Relaxed structures from a DFT study of Cl substituting for Ni at the coincidence interface of NiAl(110) with two sheets of graphene

They can include metastable forms and reference structures, such as a clean host or a free molecule. Learned potentials proposed many of the starting structures, and made any amorphous part.

A periodic cell (Al54C80ClNi53), relaxed in r2SCAN+rVV10 with the first 58 atoms held:
188
Lattice="8.5725 0 0 0 12.1234 0 -4.1205 0 20.717" pbc="T T T"
C -2.242 1.199 15.523
C -0.816 1.199 15.523
C 2.044 1.199 15.521
C 3.47 1.199 15.521
C -2.959 2.412 15.52
C -0.099 2.412 15.523
C 1.327 2.412 15.523
C 4.187 2.412 15.52
C -2.242 3.624 15.518
C -0.817 3.624 15.521
C 2.045 3.624 15.52
C 3.47 3.624 15.517
C -2.959 4.836 15.518
C -0.098 4.836 15.52
C 1.327 4.836 15.518
C 4.188 4.836 15.517
C -2.242 6.049 15.521
C -0.816 6.049 15.519
C 2.044 6.049 15.517
C 3.47 6.049 15.518
C -2.959 7.262 15.518
C -0.098 7.261 15.52
C 1.327 7.261 15.518
C 4.188 7.262 15.517
C -2.242 8.473 15.518
C -0.817 8.473 15.521
C 2.045 8.473 15.52
C 3.47 8.473 15.517
C -2.959 9.685 15.52
C -0.099 9.686 15.523
C 1.327 9.686 15.523
C 4.187 9.686 15.52
C -2.242 10.898 15.523
C -0.816 10.898 15.523
C 2.044 10.899 15.521
C 3.47 10.899 15.521
C -2.96 12.11 15.522
C -0.098 12.11 15.523
C 1.327 12.11 15.521
C 4.188 12.11 15.52
Al -2.02 2.006 19.077
Al 0.838 2.009 19.075
Al 3.696 2.007 19.075
Al -2.019 6.049 19.073
Al 0.839 6.049 19.079
Al 3.695 6.049 19.073
Al -2.02 10.091 19.077
Al 0.838 10.088 19.075
Al 3.696 10.09 19.075
Ni -3.449 4.03 19.255
Ni -0.593 4.028 19.253
Ni 2.267 4.027 19.254
Ni -3.449 8.068 19.255
Ni -0.593 8.07 19.253
Ni 2.267 8.07 19.254
Ni -3.45 12.11 19.255
Ni -0.588 12.11 19.254
Ni 2.263 12.11 19.255
Al 2.1 4.029 0.447
Al 4.956 4.03 0.445
Al 7.817 4.03 0.447
Al 2.1 8.071 0.442
Al 4.959 8.07 0.442
Al 7.816 8.069 0.441
Al 2.101 12.112 0.441
Al 4.959 12.112 0.443
Al 7.815 12.113 0.44
Ni 0.672 2.01 0.464
Ni 3.529 2.007 0.465
Ni 6.386 2.01 0.467
Ni 0.673 6.049 0.465
Ni 6.387 6.049 0.467
Ni 3.528 6.051 0.465
Ni 0.67 10.091 0.466
Ni 3.531 10.091 0.466
Ni 6.388 10.091 0.465
Ni 0.669 8.07 2.445
Ni 3.528 8.078 2.445
Ni 6.392 8.068 2.449
Ni 0.669 12.115 2.444
Ni 3.528 12.108 2.444
Ni 6.392 12.117 2.449
Al 2.103 2.011 2.471
Al 4.954 2.01 2.47
Al 7.817 2.015 2.469
Ni 0.676 4.03 2.466
Ni 3.529 4.031 2.454
Ni 6.383 4.032 2.456
Al 7.818 6.048 2.47
Al 2.103 6.051 2.472
Al 4.954 6.052 2.47
Al 2.09 10.093 2.47
Al 4.969 10.093 2.468
Al 7.819 10.093 2.47
Ni 0.676 2.007 4.492
Ni 3.529 2.007 4.501
Ni 6.383 2.017 4.483
Al -0.756 4.034 4.485
Al 2.103 4.034 4.487
Al 4.952 4.034 4.483
Ni 0.676 6.06 4.496
Ni 3.529 6.061 4.503
Ni 6.383 6.051 4.484
Al -0.754 8.072 4.476
Al 2.101 8.076 4.468
Al 4.957 8.076 4.467
Ni 0.652 10.096 4.516
Ni 3.525 10.095 4.456
Ni 6.42 10.095 4.498
Al -0.755 12.119 4.474
Al 2.102 12.114 4.465
Al 4.957 12.114 4.466
Al 4.967 10.097 6.436
Ni 0.683 0.014 6.475
Al -0.769 2.022 6.493
Al 2.1 2.043 6.495
Al 4.961 2.007 6.5
Ni 0.659 4.036 6.514
Ni 3.542 4.036 6.511
Ni 6.379 4.036 6.488
Al -0.768 6.05 6.496
Al 2.101 6.03 6.5
Al 4.961 6.065 6.501
Ni 0.684 8.06 6.479
Ni 3.517 8.089 6.493
Ni 6.386 8.086 6.462
Al 2.095 10.097 6.476
Ni 3.515 12.105 6.492
Ni 6.385 12.109 6.46
Al -0.703 10.098 6.603
Ni 0.648 1.982 8.419
Ni 3.539 2.039 8.419
Ni 6.376 2.043 8.416
Ni 3.544 6.032 8.423
Ni 6.376 6.031 8.416
Ni 0.647 6.094 8.425
Ni 3.668 10.095 8.367
Ni 6.297 10.098 8.384
Al -0.821 0.011 8.526
Al 2.114 0.086 8.498
Al 2.118 7.989 8.502
Al -0.819 8.065 8.531
Al 4.973 0.033 8.61
Al -0.753 4.036 8.613
Al 2.078 4.038 8.609
Al 4.96 4.035 8.62
Al 4.973 8.04 8.614
Cl 1.804 10.128 9.67
C -0.801 1.195 12.225
C 0.624 1.194 12.234
C 3.486 1.194 12.227
C 4.91 1.195 12.218
C -1.519 2.406 12.176
C 1.343 2.406 12.183
C 2.767 2.406 12.181
C 5.629 2.406 12.175
C -0.801 3.62 12.155
C 0.625 3.619 12.156
C 3.485 3.619 12.155
C 4.911 3.62 12.153
C -1.519 4.834 12.159
C 1.343 4.833 12.161
C 2.767 4.833 12.16
C 5.629 4.834 12.159
C -0.8 6.046 12.193
C 0.624 6.046 12.196
C 3.486 6.046 12.194
C 4.91 6.046 12.19
C -1.519 7.258 12.233
C 5.629 7.258 12.23
C 1.343 7.257 12.268
C 2.767 7.257 12.263
C -0.8 8.469 12.298
C 0.625 8.469 12.345
C 3.485 8.47 12.329
C 4.91 8.47 12.286
C -1.52 9.682 12.313
C 5.629 9.682 12.307
C -0.8 10.894 12.328
C 4.91 10.893 12.312
C -1.519 12.106 12.267
C 1.342 12.106 12.317
C 2.767 12.105 12.306
C 5.629 12.106 12.261
C 1.342 9.68 12.434
C 2.769 9.68 12.415
C 0.623 10.894 12.387
C 3.486 10.893 12.361

A periodic cell (Al54C80ClNi53), relaxed in r2SCAN+rVV10 with the first 58 atoms held:
188
Lattice="8.5725 0 0 0 12.1234 0 -4.1205 0 20.717" pbc="T T T"
C -2.242 1.199 15.523
C -0.816 1.199 15.523
C 2.044 1.199 15.521
C 3.47 1.199 15.521
C -2.959 2.412 15.52
C -0.099 2.412 15.523
C 1.327 2.412 15.523
C 4.187 2.412 15.52
C -2.242 3.624 15.518
C -0.817 3.624 15.521
C 2.045 3.624 15.52
C 3.47 3.624 15.517
C -2.959 4.836 15.518
C -0.098 4.836 15.52
C 1.327 4.836 15.518
C 4.188 4.836 15.517
C -2.242 6.049 15.521
C -0.816 6.049 15.519
C 2.044 6.049 15.517
C 3.47 6.049 15.518
C -2.959 7.262 15.518
C -0.098 7.261 15.52
C 1.327 7.261 15.518
C 4.188 7.262 15.517
C -2.242 8.473 15.518
C -0.817 8.473 15.521
C 2.045 8.473 15.52
C 3.47 8.473 15.517
C -2.959 9.685 15.52
C -0.099 9.686 15.523
C 1.327 9.686 15.523
C 4.187 9.686 15.52
C -2.242 10.898 15.523
C -0.816 10.898 15.523
C 2.044 10.899 15.521
C 3.47 10.899 15.521
C -2.96 12.11 15.522
C -0.098 12.11 15.523
C 1.327 12.11 15.521
C 4.188 12.11 15.52
Al -2.02 2.006 19.077
Al 0.838 2.009 19.075
Al 3.696 2.007 19.075
Al -2.019 6.049 19.073
Al 0.839 6.049 19.079
Al 3.695 6.049 19.073
Al -2.02 10.091 19.077
Al 0.838 10.088 19.075
Al 3.696 10.09 19.075
Ni -3.449 4.03 19.255
Ni -0.593 4.028 19.253
Ni 2.267 4.027 19.254
Ni -3.449 8.068 19.255
Ni -0.593 8.07 19.253
Ni 2.267 8.07 19.254
Ni -3.45 12.11 19.255
Ni -0.588 12.11 19.254
Ni 2.263 12.11 19.255
Al 2.1 4.026 0.441
Al 4.957 4.028 0.441
Al 7.816 4.028 0.442
Al 2.1 8.071 0.441
Al 4.957 8.069 0.441
Al 7.816 8.069 0.442
Al 2.102 12.11 0.447
Al 4.957 12.11 0.448
Al 7.813 12.11 0.446
Ni 0.671 2.006 0.467
Ni 3.53 2.006 0.465
Ni 6.386 2.009 0.465
Ni 0.673 6.049 0.465
Ni 3.526 6.049 0.466
Ni 6.388 6.048 0.466
Ni 0.671 10.091 0.467
Ni 3.53 10.091 0.464
Ni 6.386 10.088 0.465
Ni 0.676 4.024 2.449
Ni 3.525 4.026 2.444
Ni 6.385 4.034 2.444
Ni 0.676 8.073 2.448
Ni 3.525 8.071 2.444
Ni 6.385 8.063 2.444
Al 2.102 2.003 2.47
Al 4.959 2.007 2.472
Al 7.81 2.008 2.47
Al 2.103 6.048 2.469
Al 4.947 6.048 2.47
Al 7.825 6.048 2.468
Al 2.101 10.094 2.469
Al 4.959 10.09 2.472
Al 7.81 10.089 2.47
Ni 0.667 12.11 2.456
Ni 3.532 12.11 2.467
Ni 6.385 12.11 2.454
Ni 0.666 2.004 4.483
Ni 3.531 2.013 4.494
Ni 6.385 2.013 4.501
Al -0.76 4.029 4.466
Al 2.101 4.024 4.474
Al 4.958 4.029 4.466
Ni 0.703 6.048 4.498
Ni 3.507 6.048 4.515
Ni 6.381 6.048 4.456
Al -0.76 8.067 4.466
Al 2.101 8.072 4.475
Al 4.958 8.067 4.466
Ni 0.666 10.093 4.483
Ni 3.531 10.083 4.493
Ni 6.385 10.083 4.501
Al -0.764 12.11 4.483
Al 2.099 12.11 4.485
Al 4.959 12.11 4.487
Al -0.75 6.048 6.438
Al -0.755 2.016 6.501
Al 2.086 2 6.494
Al 4.956 1.98 6.496
Ni 0.668 4.037 6.461
Ni 3.538 4.009 6.475
Ni 6.372 4.04 6.493
Al 4.95 6.048 6.476
Ni 0.668 8.059 6.46
Ni 3.538 8.088 6.475
Ni 6.372 8.055 6.493
Al -0.755 10.08 6.501
Al 2.086 10.096 6.494
Al 4.956 10.117 6.496
Ni 0.662 12.11 6.488
Ni 3.514 12.11 6.515
Ni 6.397 12.11 6.51
Al 2.152 6.048 6.603
Ni 0.659 1.98 8.418
Ni 3.502 2.041 8.421
Ni 6.396 1.984 8.42
Ni 0.58 6.048 8.387
Ni 6.523 6.048 8.37
Ni 0.659 10.116 8.418
Ni 3.502 10.056 8.42
Ni 6.397 10.112 8.419
Al 4.97 3.937 8.498
Al 2.035 4.013 8.526
Al 2.036 8.084 8.526
Al 4.97 8.16 8.498
Al -0.745 3.99 8.613
Al -0.745 8.107 8.613
Al -0.759 12.11 8.616
Al 2.102 12.11 8.614
Al 4.935 12.11 8.61
Cl 4.644 6.049 9.659
C -0.825 1.207 12.17
C 0.599 1.207 12.164
C 3.461 1.208 12.169
C 4.885 1.208 12.173
C -1.544 2.419 12.211
C 1.318 2.42 12.197
C 2.742 2.42 12.205
C 5.604 2.42 12.22
C 0.599 3.631 12.238
C -0.826 8.479 12.25
C 0.599 8.479 12.238
C -1.544 9.692 12.211
C 1.318 9.691 12.197
C 2.742 9.691 12.204
C 5.604 9.691 12.219
C -0.825 10.904 12.17
C 0.599 10.903 12.164
C 3.461 10.903 12.169
C 4.885 10.903 12.173
C -1.544 12.117 12.159
C 1.318 12.117 12.152
C 2.743 12.117 12.151
C 5.604 12.117 12.158
C -0.826 3.631 12.25
C 3.461 3.631 12.278
C 4.886 3.631 12.294
C -1.545 4.843 12.322
C 1.317 4.843 12.287
C 2.742 4.844 12.328
C -0.826 6.055 12.32
C 0.598 6.055 12.298
C -1.545 7.268 12.321
C 1.317 7.267 12.286
C 2.742 7.267 12.328
C 3.461 8.48 12.277
C 4.886 8.479 12.293
C 5.604 4.843 12.38
C 3.46 6.055 12.404
C 4.886 6.055 12.445
C 5.604 7.268 12.379

A periodic cell (Al54C80ClNi53), relaxed in r2SCAN+rVV10 with the first 58 atoms held:
188
Lattice="8.5725 0 0 0 12.1234 0 -4.1205 0 20.717" pbc="T T T"
C -2.242 1.199 15.523
C -0.816 1.199 15.523
C 2.044 1.199 15.521
C 3.47 1.199 15.521
C -2.959 2.412 15.52
C -0.099 2.412 15.523
C 1.327 2.412 15.523
C 4.187 2.412 15.52
C -2.242 3.624 15.518
C -0.817 3.624 15.521
C 2.045 3.624 15.52
C 3.47 3.624 15.517
C -2.959 4.836 15.518
C -0.098 4.836 15.52
C 1.327 4.836 15.518
C 4.188 4.836 15.517
C -2.242 6.049 15.521
C -0.816 6.049 15.519
C 2.044 6.049 15.517
C 3.47 6.049 15.518
C -2.959 7.262 15.518
C -0.098 7.261 15.52
C 1.327 7.261 15.518
C 4.188 7.262 15.517
C -2.242 8.473 15.518
C -0.817 8.473 15.521
C 2.045 8.473 15.52
C 3.47 8.473 15.517
C -2.959 9.685 15.52
C -0.099 9.686 15.523
C 1.327 9.686 15.523
C 4.187 9.686 15.52
C -2.242 10.898 15.523
C -0.816 10.898 15.523
C 2.044 10.899 15.521
C 3.47 10.899 15.521
C -2.96 12.11 15.522
C -0.098 12.11 15.523
C 1.327 12.11 15.521
C 4.188 12.11 15.52
Al -2.02 2.006 19.077
Al 0.838 2.009 19.075
Al 3.696 2.007 19.075
Al -2.019 6.049 19.073
Al 0.839 6.049 19.079
Al 3.695 6.049 19.073
Al -2.02 10.091 19.077
Al 0.838 10.088 19.075
Al 3.696 10.09 19.075
Ni -3.449 4.03 19.255
Ni -0.593 4.028 19.253
Ni 2.267 4.027 19.254
Ni -3.449 8.068 19.255
Ni -0.593 8.07 19.253
Ni 2.267 8.07 19.254
Ni -3.45 12.11 19.255
Ni -0.588 12.11 19.254
Ni 2.263 12.11 19.255
Al 2.101 4.026 0.441
Al 4.957 4.028 0.441
Al 7.816 4.028 0.442
Al 2.101 8.071 0.441
Al 4.957 8.069 0.441
Al 7.816 8.069 0.442
Al 2.1 12.11 0.447
Al 4.96 12.11 0.447
Al 7.816 12.11 0.447
Ni 0.671 2.006 0.464
Ni 3.531 2.006 0.467
Ni 6.388 2.009 0.465
Ni 0.674 6.049 0.466
Ni 3.527 6.048 0.466
Ni 6.387 6.049 0.466
Ni 0.671 10.091 0.465
Ni 3.531 10.091 0.467
Ni 6.387 10.088 0.465
Ni 0.676 4.026 2.444
Ni 3.525 4.024 2.449
Ni 6.388 4.034 2.444
Ni 0.676 8.071 2.444
Ni 3.526 8.073 2.449
Ni 6.389 8.063 2.445
Al 2.1 2.003 2.47
Al 4.964 2.008 2.47
Al 7.814 2.007 2.472
Al 2.098 6.048 2.47
Al 4.949 6.048 2.468
Al 7.827 6.048 2.47
Al 2.099 10.094 2.47
Al 4.963 10.089 2.47
Al 7.814 10.09 2.472
Ni 0.669 12.11 2.466
Ni 3.534 12.11 2.457
Ni 6.389 12.11 2.454
Ni 0.669 2.014 4.494
Ni 3.535 2.003 4.483
Ni 6.389 2.013 4.501
Al -0.757 4.029 4.466
Al 2.1 4.024 4.476
Al 4.961 4.029 4.467
Ni 0.694 6.048 4.516
Ni 3.498 6.048 4.5
Ni 6.393 6.049 4.457
Al -0.757 8.067 4.467
Al 2.1 8.072 4.475
Al 4.961 8.067 4.467
Ni 0.67 10.083 4.495
Ni 3.535 10.093 4.483
Ni 6.389 10.084 4.501
Al -0.757 12.11 4.487
Al 2.101 12.11 4.485
Al 4.965 12.11 4.482
Al 4.952 6.048 6.439
Al -0.755 1.98 6.497
Al 2.115 2 6.494
Al 4.956 2.016 6.501
Ni 0.662 4.009 6.477
Ni 3.534 4.037 6.461
Ni 6.402 4.041 6.494
Al -0.749 6.048 6.477
Ni 0.662 8.087 6.476
Ni 3.534 8.059 6.462
Ni 6.402 8.056 6.494
Al -0.755 10.116 6.497
Al 2.115 10.096 6.495
Al 4.956 10.08 6.501
Ni 0.687 12.11 6.515
Ni 3.539 12.11 6.487
Ni 6.376 12.11 6.511
Al 2.049 6.048 6.603
Ni 0.699 2.041 8.421
Ni 3.542 1.98 8.418
Ni 6.376 1.984 8.419
Ni 3.622 6.048 8.386
Ni 6.251 6.048 8.373
Ni 0.699 10.055 8.422
Ni 3.542 10.116 8.418
Ni 6.377 10.111 8.42
Al -0.769 3.936 8.5
Al 2.166 4.013 8.526
Al 2.166 8.084 8.527
Al -0.769 8.159 8.5
Al 4.945 3.99 8.615
Al 4.946 8.106 8.614
Al -0.734 12.11 8.609
Al 2.099 12.11 8.614
Al 4.96 12.109 8.617
Cl -0.443 6.047 9.662
C 1.32 12.117 12.148
C 2.745 12.117 12.147
C -0.823 1.207 12.171
C 0.602 1.207 12.166
C 3.463 1.207 12.162
C 4.888 1.207 12.166
C -1.542 2.419 12.217
C 1.32 2.419 12.205
C 2.745 2.419 12.197
C 5.607 2.418 12.209
C 3.463 3.631 12.241
C 4.888 3.631 12.249
C 3.463 8.479 12.24
C 4.888 8.479 12.248
C -1.542 9.691 12.215
C 1.32 9.69 12.204
C 2.745 9.691 12.196
C 5.607 9.691 12.208
C -0.823 10.903 12.17
C 0.602 10.903 12.165
C 3.464 10.903 12.161
C 4.888 10.903 12.165
C -1.541 12.117 12.154
C 5.606 12.117 12.155
C -0.824 3.631 12.294
C 0.602 3.631 12.28
C 1.32 4.843 12.338
C 2.745 4.843 12.292
C 5.607 4.843 12.321
C 3.465 6.055 12.303
C 4.888 6.055 12.32
C 1.32 7.266 12.337
C 2.745 7.267 12.291
C 5.607 7.267 12.319
C -0.823 8.479 12.292
C 0.602 8.479 12.279
C -1.542 4.842 12.376
C -0.824 6.055 12.446
C 0.603 6.055 12.414
C -1.542 7.267 12.375

A periodic cell (Al54C80ClNi53), relaxed in r2SCAN+rVV10 with the first 58 atoms held:
188
Lattice="8.5725 0 0 0 12.1234 0 -4.1205 0 20.717" pbc="T T T"
C -2.242 1.199 15.523
C -0.816 1.199 15.523
C 2.044 1.199 15.521
C 3.47 1.199 15.521
C -2.959 2.412 15.52
C -0.099 2.412 15.523
C 1.327 2.412 15.523
C 4.187 2.412 15.52
C -2.242 3.624 15.518
C -0.817 3.624 15.521
C 2.045 3.624 15.52
C 3.47 3.624 15.517
C -2.959 4.836 15.518
C -0.098 4.836 15.52
C 1.327 4.836 15.518
C 4.188 4.836 15.517
C -2.242 6.049 15.521
C -0.816 6.049 15.519
C 2.044 6.049 15.517
C 3.47 6.049 15.518
C -2.959 7.262 15.518
C -0.098 7.261 15.52
C 1.327 7.261 15.518
C 4.188 7.262 15.517
C -2.242 8.473 15.518
C -0.817 8.473 15.521
C 2.045 8.473 15.52
C 3.47 8.473 15.517
C -2.959 9.685 15.52
C -0.099 9.686 15.523
C 1.327 9.686 15.523
C 4.187 9.686 15.52
C -2.242 10.898 15.523
C -0.816 10.898 15.523
C 2.044 10.899 15.521
C 3.47 10.899 15.521
C -2.96 12.11 15.522
C -0.098 12.11 15.523
C 1.327 12.11 15.521
C 4.188 12.11 15.52
Al -2.02 2.006 19.077
Al 0.838 2.009 19.075
Al 3.696 2.007 19.075
Al -2.019 6.049 19.073
Al 0.839 6.049 19.079
Al 3.695 6.049 19.073
Al -2.02 10.091 19.077
Al 0.838 10.088 19.075
Al 3.696 10.09 19.075
Ni -3.449 4.03 19.255
Ni -0.593 4.028 19.253
Ni 2.267 4.027 19.254
Ni -3.449 8.068 19.255
Ni -0.593 8.07 19.253
Ni 2.267 8.07 19.254
Ni -3.45 12.11 19.255
Ni -0.588 12.11 19.254
Ni 2.263 12.11 19.255
Al 2.102 4.028 0.446
Al 4.958 4.028 0.446
Al 7.814 4.028 0.447
Al 2.099 8.069 0.442
Al 4.958 8.069 0.441
Al 7.816 8.067 0.441
Al 2.099 12.11 0.442
Al 4.958 12.11 0.443
Al 7.815 12.112 0.441
Ni 0.672 2.008 0.467
Ni 3.53 2.006 0.465
Ni 6.385 2.009 0.465
Ni 0.672 6.047 0.466
Ni 3.529 6.05 0.465
Ni 6.387 6.047 0.464
Ni 0.669 10.09 0.465
Ni 3.529 10.09 0.466
Ni 6.388 10.089 0.466
Ni 0.666 8.066 2.449
Ni 3.53 8.075 2.444
Ni 6.389 8.067 2.444
Ni 0.666 12.114 2.449
Ni 3.53 12.104 2.445
Ni 6.389 12.112 2.445
Al 2.104 2.007 2.47
Al 4.956 2.008 2.472
Al 7.813 2.011 2.47
Ni 0.675 4.027 2.457
Ni 3.53 4.028 2.454
Ni 6.382 4.028 2.466
Al 2.104 6.049 2.47
Al 4.955 6.048 2.471
Al 7.813 6.044 2.469
Al 2.09 10.089 2.468
Al 4.968 10.089 2.47
Al 7.812 10.089 2.47
Ni 0.674 2.01 4.484
Ni 3.529 2.001 4.502
Ni 6.383 2.001 4.496
Al -0.758 4.027 4.485
Al 2.105 4.027 4.483
Al 4.955 4.027 4.487
Ni 0.675 6.044 4.484
Ni 3.528 6.054 4.502
Ni 6.382 6.054 4.493
Al -0.76 8.065 4.475
Al 2.101 8.07 4.466
Al 4.956 8.07 4.466
Ni 0.637 10.089 4.498
Ni 3.533 10.089 4.456
Ni 6.406 10.089 4.516
Al -0.76 12.113 4.476
Al 2.1 12.108 4.467
Al 4.956 12.108 4.467
Al 2.089 10.088 6.437
Ni 6.374 0.003 6.478
Al -0.746 2.013 6.496
Al 2.096 1.998 6.501
Al 4.956 2.033 6.498
Ni 0.679 4.027 6.487
Ni 3.517 4.027 6.511
Ni 6.399 4.027 6.515
Al -0.746 6.04 6.493
Al 4.957 6.02 6.496
Al 2.096 6.056 6.502
Ni 6.375 8.05 6.476
Ni 0.672 8.077 6.46
Ni 3.542 8.081 6.493
Al 4.962 10.089 6.476
Ni 0.672 12.1 6.462
Ni 3.54 12.097 6.492
Al -0.812 10.089 6.605
Ni 0.684 2.031 8.418
Ni 3.515 2.03 8.421
Ni 6.408 1.972 8.423
Ni 0.679 6.022 8.418
Ni 3.519 6.024 8.421
Ni 6.41 6.08 8.418
Ni 0.76 10.088 8.387
Ni 3.386 10.09 8.367
Al -0.697 0 8.529
Al 4.941 0.074 8.498
Al 4.944 7.978 8.498
Al -0.696 8.054 8.527
Al 2.085 0.023 8.614
Al -0.761 4.025 8.613
Al 2.097 4.029 8.614
Al 4.979 4.026 8.614
Al 2.085 8.028 8.61
Cl 5.249 10.078 9.669
C -0.821 1.248 12.222
C 0.603 1.248 12.209
C 3.466 1.249 12.237
C 4.89 1.248 12.248
C -1.54 2.46 12.183
C 1.322 2.46 12.176
C 2.747 2.46 12.182
C 5.609 2.459 12.189
C -0.821 3.673 12.157
C 0.604 3.673 12.157
C 3.465 3.673 12.162
C 4.89 3.673 12.161
C -1.539 4.887 12.167
C 1.322 4.887 12.16
C 2.747 4.887 12.163
C 5.609 4.887 12.17
C -0.82 6.099 12.197
C 0.604 6.1 12.185
C 3.466 6.099 12.2
C 4.89 6.1 12.21
C 1.323 7.312 12.226
C 2.748 7.312 12.241
C -1.54 0.037 12.293
C 1.322 0.036 12.254
C 2.748 0.036 12.279
C 5.607 0.037 12.332
C -1.539 7.31 12.261
C 5.609 7.311 12.28
C -0.821 8.523 12.302
C 0.604 8.524 12.271
C 3.467 8.523 12.321
C 1.324 9.736 12.298
C 2.748 9.736 12.332
C -0.821 10.947 12.323
C 0.604 10.947 12.289
C 4.891 8.522 12.37
C -1.54 9.735 12.376
C 5.61 9.734 12.445
C 3.466 10.948 12.36
C 4.89 10.95 12.422

A periodic cell (Al54C80ClNi53), relaxed in r2SCAN+rVV10 with the first 58 atoms held:
188
Lattice="8.5725 0 0 0 12.1234 0 -4.1205 0 20.717" pbc="T T T"
C -2.242 1.199 15.523
C -0.816 1.199 15.523
C 2.044 1.199 15.521
C 3.47 1.199 15.521
C -2.959 2.412 15.52
C -0.099 2.412 15.523
C 1.327 2.412 15.523
C 4.187 2.412 15.52
C -2.242 3.624 15.518
C -0.817 3.624 15.521
C 2.045 3.624 15.52
C 3.47 3.624 15.517
C -2.959 4.836 15.518
C -0.098 4.836 15.52
C 1.327 4.836 15.518
C 4.188 4.836 15.517
C -2.242 6.049 15.521
C -0.816 6.049 15.519
C 2.044 6.049 15.517
C 3.47 6.049 15.518
C -2.959 7.262 15.518
C -0.098 7.261 15.52
C 1.327 7.261 15.518
C 4.188 7.262 15.517
C -2.242 8.473 15.518
C -0.817 8.473 15.521
C 2.045 8.473 15.52
C 3.47 8.473 15.517
C -2.959 9.685 15.52
C -0.099 9.686 15.523
C 1.327 9.686 15.523
C 4.187 9.686 15.52
C -2.242 10.898 15.523
C -0.816 10.898 15.523
C 2.044 10.899 15.521
C 3.47 10.899 15.521
C -2.96 12.11 15.522
C -0.098 12.11 15.523
C 1.327 12.11 15.521
C 4.188 12.11 15.52
Al -2.02 2.006 19.077
Al 0.838 2.009 19.075
Al 3.696 2.007 19.075
Al -2.019 6.049 19.073
Al 0.839 6.049 19.079
Al 3.695 6.049 19.073
Al -2.02 10.091 19.077
Al 0.838 10.088 19.075
Al 3.696 10.09 19.075
Ni -3.449 4.03 19.255
Ni -0.593 4.028 19.253
Ni 2.267 4.027 19.254
Ni -3.449 8.068 19.255
Ni -0.593 8.07 19.253
Ni 2.267 8.07 19.254
Ni -3.45 12.11 19.255
Ni -0.588 12.11 19.254
Ni 2.263 12.11 19.255
Al 2.1 4.028 0.442
Al 4.958 4.029 0.441
Al 7.816 4.027 0.441
Al 2.1 8.07 0.442
Al 4.959 8.069 0.441
Al 7.816 8.071 0.441
Al 2.103 12.111 0.445
Al 4.958 12.111 0.449
Al 7.814 12.111 0.447
Ni 0.672 2.006 0.467
Ni 3.53 2.009 0.465
Ni 6.386 2.007 0.464
Ni 0.671 6.049 0.465
Ni 3.528 6.049 0.466
Ni 6.39 6.049 0.466
Ni 0.672 10.091 0.467
Ni 3.53 10.088 0.465
Ni 6.386 10.091 0.465
Ni 0.667 4.025 2.449
Ni 3.531 4.035 2.444
Ni 6.391 4.027 2.444
Ni 0.668 8.074 2.449
Ni 3.531 8.064 2.444
Ni 6.391 8.072 2.444
Al 2.106 2.009 2.47
Al 4.957 2.008 2.472
Al 7.814 2.004 2.47
Al 2.09 6.049 2.468
Al 4.969 6.049 2.469
Al 7.814 6.049 2.47
Al 2.106 10.09 2.47
Al 4.957 10.091 2.472
Al 7.814 10.094 2.47
Ni 0.677 12.111 2.457
Ni 3.531 12.111 2.455
Ni 6.383 12.111 2.467
Ni 0.677 2.005 4.483
Ni 3.53 2.015 4.502
Ni 6.384 2.015 4.494
Al -0.757 4.026 4.475
Al 2.103 4.031 4.467
Al 4.958 4.03 4.466
Ni 0.64 6.05 4.5
Ni 3.535 6.05 4.456
Ni 6.408 6.049 4.514
Al -0.758 8.073 4.475
Al 2.103 8.069 4.467
Al 4.958 8.069 4.466
Ni 0.677 10.094 4.483
Ni 3.531 10.085 4.502
Ni 6.384 10.084 4.495
Al -0.756 12.111 4.485
Al 2.107 12.111 4.483
Al 4.957 12.111 4.488
Al 2.094 6.05 6.439
Al -0.743 2.002 6.495
Al 2.099 2.018 6.501
Al 4.959 1.981 6.497
Ni 0.674 4.039 6.461
Ni 3.545 4.043 6.492
Ni 6.377 4.01 6.475
Al 4.966 6.05 6.476
Ni 0.675 8.061 6.462
Ni 3.545 8.058 6.492
Ni 6.377 8.09 6.474
Al -0.743 10.098 6.495
Al 2.099 10.082 6.501
Al 4.959 10.119 6.498
Ni 0.682 12.112 6.488
Ni 3.518 12.111 6.513
Ni 6.401 12.112 6.514
Al -0.809 6.05 6.603
Ni 0.685 1.983 8.418
Ni 3.518 1.982 8.421
Ni 6.412 2.046 8.42
Ni 3.396 6.048 8.37
Ni 0.761 6.051 8.388
Ni 0.686 10.118 8.417
Ni 3.518 10.117 8.422
Ni 6.413 10.056 8.421
Al 4.944 3.939 8.499
Al -0.693 4.015 8.529
Al -0.693 8.086 8.529
Al 4.945 8.162 8.499
Al 2.088 3.993 8.608
Al 2.089 8.107 8.608
Al -0.76 12.112 8.61
Al 2.099 12.112 8.622
Al 4.984 12.112 8.612
Cl 5.281 6.054 9.657
C -1.551 0.034 12.162
C 1.31 0.034 12.154
C 2.735 0.034 12.154
C 5.596 0.034 12.162
C -0.833 1.247 12.175
C 0.592 1.247 12.168
C 3.454 1.248 12.174
C 4.878 1.248 12.179
C -1.552 2.458 12.219
C 1.31 2.459 12.2
C 2.735 2.459 12.208
C 5.597 2.459 12.228
C 0.592 3.671 12.241
C 0.591 8.519 12.238
C -1.552 9.732 12.215
C 1.31 9.731 12.197
C 2.735 9.731 12.206
C 5.597 9.732 12.224
C -0.833 10.944 12.173
C 0.592 10.944 12.166
C 3.454 10.943 12.172
C 4.878 10.943 12.176
C -0.834 3.671 12.259
C 3.453 3.671 12.278
C 4.879 3.671 12.302
C -1.553 4.882 12.335
C 1.31 4.883 12.28
C 2.735 4.883 12.313
C -0.833 6.095 12.323
C 0.591 6.095 12.291
C -1.553 7.308 12.33
C 1.31 7.307 12.278
C 2.735 7.307 12.311
C -0.834 8.52 12.255
C 3.453 8.52 12.274
C 4.878 8.52 12.296
C 5.596 4.882 12.395
C 3.454 6.095 12.377
C 4.876 6.095 12.443
C 5.596 7.309 12.389
